Relaxed structures from a DFT study of the gas-phase reaction HfCpCl3 + SiH(NH2)3 → HfHCl3 + Si(NH2)3(cyclo[CHCHCHCHCH]); second reactant: a molecular model of a hydride on nitride, surface modeled: silicon nitride

They can include metastable forms and fragments. Learned potentials proposed many of the starting structures.

The reactants' complex (5 C, 3 Cl, 12 H, 1 Hf, 3 N and 1 Si atoms, singlet), relaxed in ωB97X-D3(BJ):
25
pbc="F F F"
Hf 0.492 0.841 0.007
C -1.588 1.516 -1.17
H -2.519 1.072 -0.82
C -1.008 2.717 -0.68
H -1.413 3.341 0.115
C 0.206 2.931 -1.373
H 0.901 3.752 -1.204
C 0.394 1.857 -2.273
H 1.255 1.705 -2.922
C -0.721 0.984 -2.154
H -0.862 0.054 -2.705
Cl -1.042 0.991 1.948
Cl 2.265 2.159 0.908
Cl 1.876 -0.735 -1.316
N 0.666 -3.345 0.355
H 0.07 -4.135 0.16
H 1.418 -3.265 -0.315
Si -0.027 -1.927 0.973
H -0.701 -1.038 -0.059
N 1.227 -0.814 1.519
H 2.187 -1.068 1.32
H 1.129 -0.476 2.469
N -1.238 -2.35 2.075
H -1.846 -1.635 2.445
H -1.122 -3.132 2.699
